Relaxed structures: Pnma CaZrO3(010) on I4mm BaSrTi2O6(110) [perovskite (100)]

1 cell of CaZrO3(010) on 1 of BaSrTi2O6(110), with [001] along [1-11]; the film is strained by +0.4% and −3.0% in the plane and +0.9% along its normal. The learned potential PET-MAD placed the film on the substrate, for up to three pairs of terminations. DFT then relaxed up to 6 Å on each side of the interface, with the rest of the substrate held and the rest of the film rigid, and the same atoms of each slab alone.

The interface (5 Ba, 10 Ca, 60 O, 5 Sr, 10 Ti and 10 Zr atoms), relaxed in r2SCAN+rVV10:
100
Lattice="5.5915 0 0 -0.0288 5.5914 0 0 0 51.2" pbc="T T F"
O 2.719 0.034 6.561
Ba 2.768 2.816 6.551
O 5.54 2.867 6.561
Sr 0 0.008 6.836
Ti 2.793 0.007 8.458
O 4.146 1.434 8.47
O 1.347 1.451 8.486
Ti -0.013 2.805 8.458
O 1.335 4.23 8.502
O 4.117 4.235 8.483
Ba 5.572 0.024 10.516
O 2.752 0.059 10.489
Sr 2.778 2.807 10.511
O 5.513 2.838 10.489
O 1.331 1.457 12.445
O 4.134 1.45 12.44
Ti -0.013 2.795 12.445
O 1.324 4.246 12.45
O 4.112 4.253 12.445
Ti 2.768 5.59 12.445
O 2.739 0.049 14.416
Sr 5.584 0.007 14.416
Ba 2.758 2.819 14.416
O 5.528 2.852 14.416
O 1.331 1.457 16.388
O 4.134 1.45 16.393
Ti -0.013 2.795 16.388
O 1.324 4.246 16.383
O 4.112 4.253 16.388
Ti 2.768 5.59 16.388
Ba 5.568 0.024 18.36
O 2.747 0.056 18.36
Sr 2.774 2.803 18.36
O 5.521 2.845 18.36
Ti 2.815 0.011 20.331
O 4.121 1.44 20.287
Ti 5.571 2.807 20.338
O 4.078 4.232 20.281
O 1.318 1.461 20.366
O 1.29 4.259 20.379
Sr 5.547 0.038 22.244
O 2.887 0.041 22.305
Ba 2.741 2.845 22.279
O 5.414 2.834 22.294
O 1.197 1.292 24.073
O 1.358 4.151 24.114
Ti 2.673 0.181 24.288
Ti 5.55 2.97 24.293
O 3.981 1.521 24.516
O 4.215 4.307 24.483
Ca 5.527 0.274 26.001
O 0.373 2.689 26.141
Ca 2.722 3.105 26.056
O 2.258 5.506 26.145
O 4.492 4.687 27.732
O 3.72 1.909 27.755
Zr 2.777 0.108 28.184
Zr 5.477 2.894 28.184
O 1.043 1.237 28.612
O 1.605 4.03 28.595
Ca 2.642 2.644 30.144
O 3.341 0.338 30.18
O 4.915 3.131 30.18
Ca -0.009 5.437 30.157
O 1.029 1.207 31.742
O 1.627 4.003 31.729
Zr 2.739 0.112 32.191
Zr 5.521 2.908 32.191
O 4.419 4.606 32.644
O 3.829 1.806 32.66
Ca 5.484 0.377 34.208
O 0.528 2.693 34.211
Ca 2.793 3.167 34.208
O 2.128 5.468 34.21
O 3.825 1.811 35.765
O 4.419 4.609 35.777
Zr 2.738 0.113 36.227
Zr 5.521 2.909 36.227
O 1.031 1.212 36.682
O 1.625 4.007 36.695
O 3.322 0.35 38.247
Ca 2.659 2.648 38.244
O 4.924 3.125 38.247
Ca 5.554 5.441 38.245
O 1.029 1.207 39.815
O 1.627 4.003 39.801
Zr 2.74 0.102 40.254
Zr 5.517 2.898 40.253
O 4.412 4.596 40.73
O 3.832 1.796 40.755
O 0.547 2.704 42.276
O 2.093 5.478 42.275
Ca 5.405 0.351 42.383
Ca 2.857 3.14 42.385
O 3.917 1.666 43.848
O 4.318 4.458 43.832
Zr 2.61 0.12 44.2
Zr 0.049 2.923 44.201
O 0.96 1.138 44.614
O 1.687 3.937 44.669

The strained slab of Pnma CaZrO3(010) alone (10 Ca, 30 O and 10 Zr atoms), relaxed in r2SCAN+rVV10:
50
Lattice="5.5915 0 0 -0.0288 5.5914 0 0 0 32" pbc="T T F"
O 0.41 2.647 6.748
O 2.225 5.445 6.748
Ca 0.113 0.401 6.907
Ca 2.55 3.201 6.909
O 3.731 1.894 8.338
O 4.496 4.684 8.339
Zr 2.765 0.123 8.721
Zr 5.487 2.918 8.721
O 0.973 1.144 9.116
O 1.679 3.939 9.117
O 3.312 0.339 10.767
Ca 2.672 2.648 10.76
O 4.939 3.128 10.767
Ca 5.548 5.445 10.767
O 1.026 1.21 12.327
O 1.625 4.006 12.313
Zr 2.737 0.115 12.776
Zr 5.519 2.911 12.776
O 3.827 1.809 13.244
O 4.417 4.609 13.229
Ca 5.482 0.38 14.793
O 0.525 2.696 14.795
Ca 2.791 3.17 14.793
O 2.126 5.471 14.795
O 3.823 1.814 16.35
O 4.417 4.612 16.361
Zr 2.736 0.116 16.812
Zr 5.519 2.912 16.812
O 1.029 1.215 17.267
O 1.622 4.01 17.28
O 3.319 0.353 18.831
Ca 2.656 2.652 18.828
O 4.921 3.128 18.831
Ca 5.552 5.444 18.83
O 1.026 1.21 20.399
O 1.625 4.006 20.386
Zr 2.737 0.105 20.838
Zr 5.514 2.901 20.837
O 3.83 1.799 21.339
O 4.41 4.599 21.315
O 0.545 2.707 22.86
O 2.091 5.481 22.86
Ca 5.402 0.354 22.968
Ca 2.855 3.143 22.97
O 3.915 1.669 24.432
O 4.316 4.461 24.417
Zr 2.608 0.123 24.785
Zr 0.047 2.926 24.785
O 0.958 1.141 25.199
O 1.685 3.94 25.254

The interface (5 Ba, 10 Ca, 60 O, 5 Sr, 10 Ti and 10 Zr atoms), relaxed in r2SCAN+rVV10:
100
Lattice="5.5915 0 0 -0.0288 5.5914 0 0 0 51.2" pbc="T T F"
O 4.052 1.434 6.594
O 1.283 1.476 6.601
O 1.266 4.208 6.588
O 4.03 4.243 6.606
Ti 2.86 0.03 6.707
Ti 0.057 2.826 6.704
Sr 2.8 2.828 8.428
Ba 5.584 0.033 8.508
O 2.732 0.042 8.565
O 5.501 2.837 8.564
O 1.296 1.448 10.549
O 4.104 1.436 10.531
O 1.292 4.233 10.546
O 4.089 4.256 10.537
Ti 2.846 0.019 10.558
Ti 0.034 2.813 10.557
O 2.739 0.049 12.503
Sr 5.584 0.007 12.503
Ba 2.758 2.819 12.503
O 5.528 2.852 12.503
O 1.331 1.457 14.475
O 4.134 1.45 14.48
Ti -0.013 2.795 14.475
O 1.324 4.246 14.47
O 4.112 4.253 14.475
Ti 2.768 5.59 14.475
Ba 5.568 0.024 16.447
O 2.747 0.056 16.447
Sr 2.774 2.803 16.447
O 5.521 2.845 16.447
O 1.331 1.457 18.418
O 4.134 1.45 18.413
Ti -0.013 2.795 18.418
O 1.324 4.246 18.423
O 4.112 4.253 18.418
Ti 2.768 5.59 18.418
O 2.714 0.045 20.383
Ba 2.755 2.813 20.371
O 5.553 2.87 20.385
Sr 5.557 5.589 20.374
O 4.188 1.424 22.281
O 4.116 4.243 22.32
O 1.355 1.475 22.391
Ti 5.555 2.755 22.363
O 1.352 4.25 22.408
Ti 2.774 5.557 22.366
Sr 2.781 2.772 24.209
O 2.874 0.133 24.321
O 5.381 2.832 24.33
Ba 5.554 5.588 24.294
O 1.784 3.851 26.161
O 1.014 1.08 26.356
Zr 2.749 0.068 26.509
Zr 0.037 2.881 26.504
O 3.883 1.753 26.77
O 4.47 4.544 26.863
Ca 2.835 3.1 28.426
Ca 5.564 0.324 28.476
O 0.534 2.694 28.514
O 2.227 5.415 28.512
O 3.866 1.784 30.03
O 4.502 4.591 30.085
Zr 2.81 0.063 30.529
Zr 5.568 2.867 30.529
O 1.092 1.17 30.964
O 1.679 3.97 30.997
O 3.384 0.308 32.537
Ca 2.721 2.606 32.534
O 4.986 3.083 32.537
Ca 0.025 5.399 32.536
O 1.091 1.165 34.105
O 1.689 3.961 34.092
Zr 2.801 0.07 34.554
Zr -0.008 2.866 34.554
O 3.891 1.764 35.023
O 4.481 4.564 35.007
Ca 5.546 0.335 36.571
O 0.59 2.651 36.574
Ca 2.856 3.125 36.571
O 2.19 5.426 36.573
O 3.887 1.769 38.128
O 4.481 4.567 38.14
Zr 2.8 0.071 38.59
Zr -0.008 2.867 38.59
O 1.094 1.17 39.045
O 1.687 3.965 39.058
O 3.377 0.299 40.591
Ca 2.748 2.608 40.601
O 5.004 3.089 40.591
Ca 0.01 5.405 40.597
O 1.033 1.093 42.254
O 1.748 3.886 42.254
Zr 2.828 0.076 42.642
Zr 5.551 2.871 42.644
O 3.795 1.847 43.02
O 4.562 4.638 43.022
Ca 0.183 0.35 44.459
Ca 2.608 3.15 44.453
O 0.47 2.599 44.619
O 2.295 5.398 44.619

The strained slab of Pnma CaZrO3(010) alone (10 Ca, 30 O and 10 Zr atoms), relaxed in r2SCAN+rVV10:
50
Lattice="5.5915 0 0 -0.0288 5.5914 0 0 0 32" pbc="T T F"
O 1.739 3.903 6.731
O 1.025 1.105 6.786
Zr 2.663 0.079 7.217
Zr 0.111 2.883 7.217
O 3.987 1.615 7.573
O 4.365 4.408 7.587
Ca 5.445 0.31 9.02
Ca 2.928 3.097 9.016
O 0.612 2.671 9.14
O 2.14 5.445 9.141
O 3.896 1.757 10.659
O 4.458 4.555 10.681
Zr 2.793 0.065 11.166
Zr 5.576 2.861 11.167
O 1.118 1.205 11.647
O 1.648 4.001 11.66
O 3.382 0.309 13.165
Ca 2.719 2.607 13.162
O 4.984 3.084 13.165
Ca 0.023 5.4 13.163
O 1.089 1.166 14.733
O 1.687 3.962 14.719
Zr 2.799 0.07 15.182
Zr -0.01 2.867 15.182
O 4.479 4.565 15.635
O 3.889 1.765 15.65
Ca 5.544 0.336 17.199
O 0.588 2.652 17.201
Ca 2.853 3.126 17.199
O 2.188 5.427 17.201
O 3.885 1.77 18.756
O 4.479 4.568 18.767
Zr 2.798 0.072 19.218
Zr -0.01 2.868 19.218
O 1.091 1.171 19.672
O 1.685 3.966 19.686
O 3.374 0.3 21.218
Ca 2.745 2.609 21.228
O 5.002 3.09 21.218
Ca 0.008 5.406 21.224
O 1.031 1.093 22.881
O 1.746 3.887 22.881
Zr 2.826 0.077 23.27
Zr 5.549 2.872 23.271
O 3.793 1.847 23.648
O 4.56 4.638 23.649
Ca 0.181 0.351 25.086
Ca 2.606 3.151 25.081
O 0.467 2.6 25.246
O 2.293 5.399 25.247

The interface (5 Ba, 10 Ca, 60 O, 5 Sr, 10 Ti and 10 Zr atoms), relaxed in r2SCAN+rVV10:
100
Lattice="5.5915 0 0 -0.0288 5.5914 0 0 0 51.2" pbc="T T F"
O 2.719 0.034 6.641
Ba 2.768 2.816 6.631
O 5.54 2.867 6.641
Sr 0 0.008 6.916
Ti 2.793 0.007 8.538
O 4.146 1.434 8.55
Ti -0.013 2.805 8.538
O 1.347 1.451 8.566
O 1.335 4.23 8.582
O 4.117 4.235 8.563
Ba 5.572 0.024 10.595
O 2.752 0.059 10.568
Sr 2.778 2.807 10.591
O 5.513 2.838 10.569
O 1.331 1.457 12.525
O 4.134 1.45 12.52
Ti -0.013 2.795 12.525
O 1.324 4.246 12.53
O 4.112 4.253 12.525
Ti 2.768 5.59 12.525
O 2.739 0.049 14.496
Sr 5.584 0.007 14.496
Ba 2.758 2.819 14.496
O 5.528 2.852 14.496
O 1.331 1.457 16.468
O 4.134 1.45 16.473
Ti -0.013 2.795 16.468
O 1.324 4.246 16.463
O 4.112 4.253 16.468
Ti 2.768 5.59 16.468
Ba 5.568 0.024 18.44
O 2.747 0.056 18.44
Sr 2.774 2.803 18.44
O 5.521 2.845 18.44
O 4.133 1.47 20.349
Ti 5.529 2.745 20.414
O 4.092 4.25 20.351
Ti 2.751 5.543 20.41
O 1.312 1.467 20.452
O 1.325 4.275 20.457
Ba 2.736 2.778 22.345
Sr 5.5 5.508 22.338
O 2.938 0.077 22.392
O 5.382 2.91 22.386
O 1.111 1.333 24.036
O 1.418 4.216 24.079
Ti 0.003 2.686 24.354
Ti 2.648 5.504 24.351
O 3.873 1.87 24.645
O 4.333 4.67 24.615
O 1.969 0.199 26.167
O 0.775 2.962 26.156
Zr 2.782 2.213 26.52
Zr 5.532 5.011 26.483
O 4.411 0.903 27.12
O 3.938 3.706 27.122
O 0.558 4.732 28.441
O 2.182 1.93 28.465
Ca 5.498 2.426 28.477
Ca 2.834 5.221 28.478
O 4.496 1.071 30.079
O 3.853 3.867 30.065
Zr 2.783 2.156 30.503
Zr 5.556 4.951 30.493
O 1.07 3.253 30.942
O 1.696 0.454 30.95
Ca 0.039 1.885 32.503
O 3.37 2.385 32.504
Ca 2.707 4.684 32.501
O 4.971 5.16 32.505
O 1.704 0.447 34.059
O 1.076 3.242 34.072
Zr 2.787 2.147 34.521
Zr -0.022 4.944 34.522
O 4.496 1.05 34.974
O 3.877 3.841 34.99
O 2.204 1.912 36.54
Ca 5.532 2.413 36.538
O 0.576 4.729 36.541
Ca 2.841 5.203 36.538
O 4.496 1.053 38.107
O 3.873 3.847 38.095
Zr 2.786 2.149 38.557
Zr -0.023 4.945 38.557
O 1.701 0.451 39.026
O 1.079 3.247 39.012
Ca 0.025 1.891 40.564
O 3.362 2.377 40.558
Ca 2.733 4.685 40.568
O 4.989 5.166 40.558
O 1.762 0.372 42.221
O 1.018 3.17 42.221
Zr 2.814 2.154 42.609
Zr 5.537 4.948 42.611
O 4.576 1.124 42.989
O 3.78 3.924 42.987
Ca 0.169 2.427 44.426
Ca 2.594 5.227 44.42
O 2.309 1.884 44.586
O 0.455 4.676 44.586
